Relaxed structures: I-42d ZnGeP2(110) on R-3m RbDyO2(10-14)

2 cells of ZnGeP2(110) on 3 of RbDyO2(10-14), with [1-10] along [20-2-1]; the film is strained by −0.9% and −2.6% in the plane and +1.3% along its normal. The learned potential PET-MAD placed the film on the substrate, for up to three pairs of terminations. DFT then relaxed up to 6 Å on each side of the interface, with the rest of the substrate held and the rest of the film rigid, and the same atoms of each slab alone.

The interface (24 Dy, 24 Ge, 48 O, 48 P, 24 Rb and 24 Zn atoms), relaxed in r2SCAN+rVV10:
192
Lattice="0 7.6131 0 -10.3993 0 0 0 0 57.6" pbc="T T F"
Rb -8.658 4.134 7.194
Rb -5.191 4.134 7.194
Rb -1.725 4.134 7.194
O -6.937 6.509 7.481
O -3.47 6.509 7.481
O -0.004 6.509 7.481
Dy -8.668 0.283 7.742
Dy -5.202 0.283 7.742
Dy -1.736 0.283 7.742
O -6.935 1.851 7.849
O -3.469 1.851 7.849
O -0.003 1.851 7.849
O -8.668 0.466 9.918
O -5.201 0.466 9.918
O -1.735 0.466 9.918
Dy -6.934 2.004 10.126
Dy -3.468 2.004 10.126
Dy -0.001 2.004 10.126
Rb -10.396 5.701 10.131
Rb -6.93 5.701 10.131
Rb -3.464 5.701 10.131
O -8.668 3.46 10.411
O -5.201 3.46 10.411
O -1.735 3.46 10.411
O -6.933 2.028 12.464
O -3.466 2.028 12.464
O 0 2.028 12.464
Dy -8.666 3.528 12.713
Dy -5.2 3.528 12.713
Dy -1.733 3.528 12.713
Rb -8.666 7.334 12.713
Rb -5.2 7.334 12.713
Rb -1.733 7.334 12.713
O -6.933 5.027 12.963
O -3.466 5.027 12.963
O 0 5.027 12.963
O -8.666 3.607 15.017
O -5.2 3.607 15.017
O -1.733 3.607 15.017
Rb -6.933 1.3 15.267
Rb -3.466 1.3 15.267
Rb 0 1.3 15.267
Dy -6.933 5.106 15.267
Dy -3.466 5.106 15.267
Dy 0 5.106 15.267
O -8.666 6.606 15.516
O -5.2 6.606 15.516
O -1.733 6.606 15.516
O -6.933 5.185 17.571
O -3.466 5.185 17.571
O 0 5.185 17.571
Rb -8.666 2.878 17.82
Rb -5.2 2.878 17.82
Rb -1.733 2.878 17.82
Dy -8.666 6.685 17.82
Dy -5.2 6.685 17.82
Dy -1.733 6.685 17.82
O -6.933 0.571 18.07
O -3.466 0.571 18.07
O 0 0.571 18.07
O -8.666 6.763 20.124
O -5.2 6.763 20.124
O -1.733 6.763 20.124
Dy -6.933 0.65 20.374
Dy -3.466 0.65 20.374
Dy 0 0.65 20.374
Rb -6.933 4.456 20.374
Rb -3.466 4.456 20.374
Rb 0 4.456 20.374
O -8.666 2.149 20.624
O -5.2 2.149 20.624
O -1.733 2.149 20.624
O -10.386 0.716 22.669
O -6.941 0.725 22.671
O -3.483 0.726 22.67
Dy -5.198 2.197 22.908
Dy -1.734 2.165 22.933
Rb -5.182 6.032 22.919
Dy -8.68 2.217 22.966
Rb -8.707 6.092 22.966
Rb -1.734 6.066 22.957
O -3.468 3.694 23.167
O -10.39 3.726 23.271
O -6.956 3.732 23.263
O -1.751 2.243 25.17
O -8.674 2.324 25.211
O -5.21 2.276 25.19
Dy -3.461 3.845 25.361
Rb -6.887 0.057 25.47
Dy -6.817 3.686 25.494
Dy -0.132 3.683 25.497
O -5.222 5.18 25.509
O -1.723 5.201 25.497
Rb -3.525 0.006 25.765
Rb -10.389 0.005 26.025
O -8.911 4.991 26.682
P -1.983 3.312 28.297
Ge -8.354 5.183 28.382
P -7.089 3.227 28.546
P -7.026 7.03 28.468
P -1.986 7.2 28.63
Zn -8.218 1.25 29.049
Zn -3.102 5.181 29.043
Ge -3.049 1.552 29.131
P -9.82 5.147 30.34
Zn -0.858 3.325 30.488
P -9.916 1.394 30.605
Ge -5.992 3.314 30.569
Ge -0.73 7.035 30.574
Zn -6.096 7.106 30.573
P -4.706 1.399 30.655
P -4.716 5.232 30.666
Zn -8.665 5.185 32.442
Ge -8.62 1.422 32.54
P -7.292 3.304 32.507
P -2.077 3.311 32.528
P -2.046 7.061 32.504
Zn -3.359 1.367 32.589
Ge -3.4 5.199 32.562
P -7.332 7.119 32.556
P -9.9 1.407 34.461
P -4.7 1.376 34.498
Zn -6.018 3.296 34.479
Ge -0.816 3.295 34.48
P -9.9 5.183 34.498
P -4.7 5.214 34.461
Ge -6.016 7.101 34.48
Zn -0.818 7.102 34.479
Zn -8.617 1.393 36.425
Ge -3.416 1.392 36.423
P -7.298 3.311 36.443
P -2.102 3.28 36.406
Ge -8.616 5.198 36.423
Zn -3.417 5.2 36.425
P -7.302 7.087 36.406
P -2.099 7.118 36.443
P -9.9 1.376 38.388
P -4.7 1.407 38.352
Ge -6.016 3.295 38.371
Zn -0.818 3.296 38.369
P -9.9 5.214 38.352
P -4.7 5.183 38.388
Zn -6.018 7.102 38.369
Ge -0.816 7.101 38.371
Ge -8.616 1.392 40.313
Zn -3.417 1.393 40.315
P -7.302 3.28 40.297
P -2.099 3.311 40.334
Zn -8.617 5.2 40.315
Ge -3.416 5.198 40.313
P -7.298 7.118 40.334
P -2.102 7.087 40.297
P -9.9 1.407 42.242
P -4.7 5.214 42.242
P -4.7 1.376 42.279
Zn -6.018 3.296 42.26
Ge -0.816 3.295 42.261
P -9.9 5.183 42.279
Ge -6.016 7.101 42.261
Zn -0.818 7.102 42.26
Zn -8.617 1.393 44.206
Ge -3.416 1.392 44.204
P -7.298 3.311 44.224
P -2.102 3.28 44.187
Ge -8.616 5.198 44.204
Zn -3.417 5.2 44.206
P -7.302 7.087 44.187
P -2.099 7.118 44.224
Ge -6.009 3.311 46.139
Zn -0.806 3.288 46.129
Zn -6.006 7.095 46.129
Ge -0.809 7.118 46.139
P -9.872 1.38 46.17
P -4.692 1.414 46.156
P -9.891 5.221 46.156
P -4.672 5.187 46.17
Ge -8.583 1.381 48.124
P -7.307 3.306 48.05
P -2.092 3.276 48.11
Ge -3.383 5.188 48.124
P -7.291 7.082 48.11
P -2.107 7.112 48.05
Zn -3.481 1.393 48.224
Zn -8.681 5.199 48.224
Zn -5.663 3.23 49.673
Ge -0.415 3.403 49.669
Zn -0.463 7.037 49.673
Ge -5.614 7.21 49.669
P -9.723 1.441 50.149
P -4.524 5.248 50.149
P -4.527 1.372 50.403
P -9.727 5.178 50.403

The strained slab of I-42d ZnGeP2(110) alone (24 Ge, 48 P and 24 Zn atoms), relaxed in r2SCAN+rVV10:
96
Lattice="0 7.6131 0 -10.3993 0 0 0 0 35.84" pbc="T T F"
P -1.937 3.277 6.849
P -7.136 7.084 6.85
P -7.132 3.347 7.099
P -1.933 7.154 7.099
Zn -8.258 1.336 7.6
Ge -3.018 1.508 7.602
Zn -3.058 5.143 7.6
Ge -8.217 5.315 7.602
Zn -0.906 3.272 9.04
Zn -6.106 7.078 9.04
P -4.712 1.358 9.138
Ge -6.001 3.282 9.127
P -9.912 5.165 9.138
Ge -0.802 7.088 9.127
P -9.917 1.396 9.203
P -4.717 5.203 9.203
Ge -8.628 1.406 11.127
Zn -3.421 1.374 11.129
P -7.286 3.278 11.082
P -2.112 3.313 11.1
Zn -8.621 5.181 11.129
Ge -3.429 5.212 11.127
P -7.312 7.12 11.1
P -2.086 7.085 11.082
P -9.919 1.403 13.039
P -4.72 5.21 13.039
P -4.72 1.372 13.075
Zn -6.037 3.291 13.056
Ge -0.835 3.291 13.058
P -9.92 5.179 13.075
Ge -6.035 7.097 13.058
Zn -0.838 7.098 13.056
Zn -8.636 1.389 15.002
Ge -3.436 1.388 15.001
P -7.318 3.307 15.021
P -2.122 3.276 14.984
Ge -8.635 5.194 15.001
Zn -3.436 5.196 15.002
P -7.321 7.083 14.984
P -2.118 7.113 15.021
P -4.72 1.403 16.929
Ge -6.035 3.291 16.948
Zn -0.838 3.291 16.947
P -9.919 5.21 16.929
Zn -6.037 7.098 16.947
Ge -0.835 7.097 16.948
P -9.92 1.372 16.966
P -4.72 5.179 16.966
Ge -8.635 1.388 18.891
Zn -3.436 1.389 18.893
P -7.321 3.276 18.874
P -2.118 3.307 18.911
Zn -8.636 5.196 18.893
Ge -3.436 5.194 18.891
P -7.318 7.113 18.911
P -2.122 7.083 18.874
P -9.919 1.403 20.82
Zn -6.037 3.291 20.837
Ge -0.835 3.291 20.839
P -4.72 5.21 20.82
Ge -6.035 7.097 20.839
Zn -0.838 7.098 20.837
P -4.72 1.372 20.856
P -9.92 5.179 20.856
Zn -8.636 1.389 22.783
Ge -3.436 1.388 22.781
P -7.318 3.307 22.802
P -2.122 3.276 22.765
Ge -8.635 5.194 22.781
Zn -3.436 5.196 22.783
P -7.321 7.083 22.765
P -2.118 7.113 22.802
P -9.891 1.376 24.747
P -4.711 1.41 24.733
Ge -6.028 3.307 24.716
Zn -0.826 3.284 24.707
P -9.911 5.217 24.733
P -4.692 5.183 24.747
Zn -6.025 7.091 24.707
Ge -0.829 7.114 24.716
P -7.326 3.302 26.628
P -2.126 7.108 26.628
Ge -8.602 1.377 26.702
P -2.111 3.272 26.688
Ge -3.402 5.184 26.702
P -7.311 7.078 26.688
Zn -3.501 1.388 26.802
Zn -8.701 5.195 26.802
Ge -0.434 3.399 28.247
Ge -5.634 7.206 28.247
Zn -5.682 3.226 28.251
Zn -0.482 7.032 28.251
P -9.743 1.437 28.727
P -4.543 5.244 28.727
P -4.546 1.368 28.98
P -9.746 5.174 28.98
